Relaxed structures: I4/mmm Pt2Si(101) on Im-3m Nb(110)

6 cells of Pt2Si(101) on 11 of Nb(110), with [1-1-1] along [1-12]; the film is strained by +1.7% and −1.6% in the plane and +0.2% along its normal. The learned potential PET-MAD placed the film on the substrate, for up to three pairs of terminations. DFT then relaxed up to 6 Å on each side of the interface, with the rest of the substrate held and the rest of the film rigid, and the same atoms of each slab alone.

The interface (55 Nb, 48 Pt and 24 Si atoms), relaxed in r2SCAN+rVV10:
127
Lattice="0 8.0692 0 -10.4606 -2.6897 0 0 0 35.84" pbc="T T F"
Nb -8.561 -0.004 6.691
Nb -5.708 -0.004 6.691
Nb -2.855 -0.004 6.691
Nb -9.512 2.686 6.691
Nb -6.659 2.686 6.691
Nb -3.806 2.686 6.691
Nb -0.954 2.686 6.691
Nb -7.61 5.376 6.691
Nb -4.757 5.376 6.691
Nb -1.904 5.376 6.691
Nb -0.003 8.065 6.691
Nb -9.512 -1.346 8.916
Nb -6.659 -1.346 8.916
Nb -7.61 1.343 8.916
Nb -4.757 1.343 8.916
Nb -1.904 1.343 8.916
Nb -8.561 4.033 8.916
Nb -5.708 4.033 8.916
Nb -2.855 4.033 8.916
Nb -0.002 4.033 8.916
Nb -3.806 6.723 8.916
Nb -0.953 6.723 8.916
Nb -8.559 0 11.263
Nb -5.706 0 11.263
Nb -2.853 0 11.263
Nb 0 0 11.263
Nb -9.51 2.69 11.263
Nb -6.657 2.69 11.263
Nb -3.804 2.69 11.263
Nb -0.951 2.69 11.263
Nb -7.608 5.38 11.263
Nb -4.755 5.38 11.263
Nb -1.902 5.38 11.263
Nb -6.64 -1.409 13.479
Nb -1.894 1.345 13.55
Nb -10.44 1.364 13.525
Nb -4.752 1.39 13.531
Nb -3.769 6.73 13.55
Nb -9.478 -1.358 13.577
Nb -7.638 1.37 13.575
Nb -8.567 4.048 13.567
Nb -5.691 4.003 13.573
Nb -2.828 4.014 13.57
Nb -0.966 6.756 13.588
Nb -5.775 -0.058 15.575
Nb -0.787 2.635 15.725
Nb -9.565 2.81 15.806
Nb -4.645 5.392 15.829
Nb -2.872 0.097 15.938
Nb -7.515 5.336 15.881
Nb -1.94 5.306 15.859
Nb -8.5 0.013 15.981
Nb -0.008 0.028 16.038
Nb -6.675 2.659 16.015
Nb -3.826 2.719 16.002
Si -6.361 -1.485 18.01
Pt -5.128 0.579 17.97
Pt -8.712 2.076 18.138
Pt -1.867 2.637 18.082
Pt -5.479 4.361 18.086
Pt -1.768 6.691 18.088
Pt -8.759 -1.882 18.169
Si -3.087 4.629 18.505
Si -9.968 0.085 18.564
Si -9.914 4.086 18.622
Si -2.922 0.577 18.783
Si -6.462 2.301 18.843
Pt -4.203 6.514 19.543
Pt -7.446 0.131 19.594
Pt -0.63 0.686 19.63
Pt -0.648 4.679 19.588
Pt -4.134 2.542 19.67
Pt -7.681 4.209 19.671
Pt -9.864 0.026 21.143
Pt -2.951 0.473 21.21
Pt -9.957 4.044 21.19
Pt -2.938 4.551 21.165
Pt -6.416 6.252 21.19
Pt -6.43 2.263 21.26
Si -7.557 0.156 22.014
Si -0.588 0.647 22.03
Si -7.596 4.231 22.043
Si -0.596 4.656 22.005
Si -4.104 6.469 21.998
Si -4.074 2.447 22.051
Pt -8.724 -1.878 22.832
Pt -5.237 0.364 22.832
Pt -8.724 2.157 22.832
Pt -1.75 2.605 22.832
Pt -5.237 4.398 22.832
Pt -1.75 6.64 22.832
Pt -7.502 0.293 24.473
Pt -0.529 0.742 24.473
Pt -4.016 2.535 24.473
Pt -7.502 4.328 24.473
Pt -0.529 4.776 24.473
Pt -4.016 6.569 24.473
Si -8.653 -1.768 25.278
Si -5.166 0.474 25.278
Si -8.653 2.267 25.278
Si -1.679 2.715 25.278
Si -5.166 4.508 25.278
Si -1.679 6.75 25.278
Pt -6.312 -1.589 26.116
Pt -9.799 0.204 26.116
Pt -2.826 0.652 26.116
Pt -6.312 2.445 26.116
Pt -9.799 4.238 26.116
Pt -2.826 4.687 26.116
Pt -8.617 -1.767 27.686
Pt -5.13 0.474 27.686
Pt -8.617 2.267 27.686
Pt -1.643 2.716 27.686
Pt -5.13 4.509 27.686
Pt -1.643 6.75 27.686
Si -9.784 0.133 28.651
Si -2.81 0.582 28.651
Si -6.297 2.375 28.651
Si -9.784 4.168 28.651
Si -2.81 4.616 28.651
Si -6.297 6.409 28.651
Pt -7.455 0.31 29.131
Pt -0.481 0.758 29.131
Pt -3.968 2.551 29.131
Pt -7.455 4.344 29.131
Pt -0.481 4.793 29.131
Pt -3.968 6.586 29.131

The strained slab of I4/mmm Pt2Si(101) alone (48 Pt and 24 Si atoms), relaxed in r2SCAN+rVV10:
72
Lattice="0 8.0692 0 -10.4606 -2.6897 0 0 0 24" pbc="T T F"
Pt -8.759 -1.909 6.511
Pt -5.272 0.333 6.511
Pt -8.759 2.126 6.511
Pt -1.785 2.574 6.511
Pt -5.272 4.367 6.511
Pt -1.785 6.609 6.511
Si -9.916 0.058 7.023
Si -2.942 0.506 7.023
Si -6.429 2.3 7.023
Si -9.916 4.093 7.023
Si -2.942 4.541 7.023
Si -6.429 6.334 7.023
Pt -7.599 0.173 7.945
Pt -0.625 0.621 7.945
Pt -4.112 2.414 7.945
Pt -7.599 4.208 7.945
Pt -0.625 4.656 7.945
Pt -4.112 6.449 7.945
Pt -9.895 -0.009 9.532
Pt -2.921 0.439 9.532
Pt -6.408 2.232 9.532
Pt -9.895 4.025 9.532
Pt -2.921 4.474 9.532
Pt -6.408 6.267 9.532
Si -7.554 0.166 10.369
Si -0.581 0.614 10.369
Si -4.067 2.407 10.369
Si -7.554 4.2 10.369
Si -0.581 4.648 10.369
Si -4.067 6.442 10.369
Pt -8.701 -1.896 11.179
Pt -5.214 0.346 11.179
Pt -8.701 2.139 11.179
Pt -1.727 2.587 11.179
Pt -5.214 4.38 11.179
Pt -1.727 6.622 11.179
Pt -7.48 0.275 12.82
Pt -0.506 0.724 12.82
Pt -3.993 2.517 12.82
Pt -7.48 4.31 12.82
Pt -0.506 4.758 12.82
Pt -3.993 6.551 12.82
Si -8.63 -1.786 13.624
Si -5.143 0.456 13.624
Si -8.63 2.249 13.624
Si -1.656 2.697 13.624
Si -5.143 4.49 13.624
Si -1.656 6.732 13.624
Pt -6.29 -1.608 14.462
Pt -9.777 0.186 14.462
Pt -2.803 0.634 14.462
Pt -6.29 2.427 14.462
Pt -9.777 4.22 14.462
Pt -2.803 4.668 14.462
Pt -8.594 -1.786 16.032
Pt -5.107 0.456 16.032
Pt -8.594 2.249 16.032
Pt -1.621 2.697 16.032
Pt -5.107 4.491 16.032
Pt -1.621 6.732 16.032
Si -9.762 0.115 16.997
Si -2.788 0.563 16.997
Si -6.275 2.357 16.997
Si -9.762 4.15 16.997
Si -2.788 4.598 16.997
Si -6.275 6.391 16.997
Pt -7.432 0.292 17.477
Pt -0.458 0.74 17.477
Pt -3.945 2.533 17.477
Pt -7.432 4.326 17.477
Pt -0.458 4.774 17.477
Pt -3.945 6.568 17.477
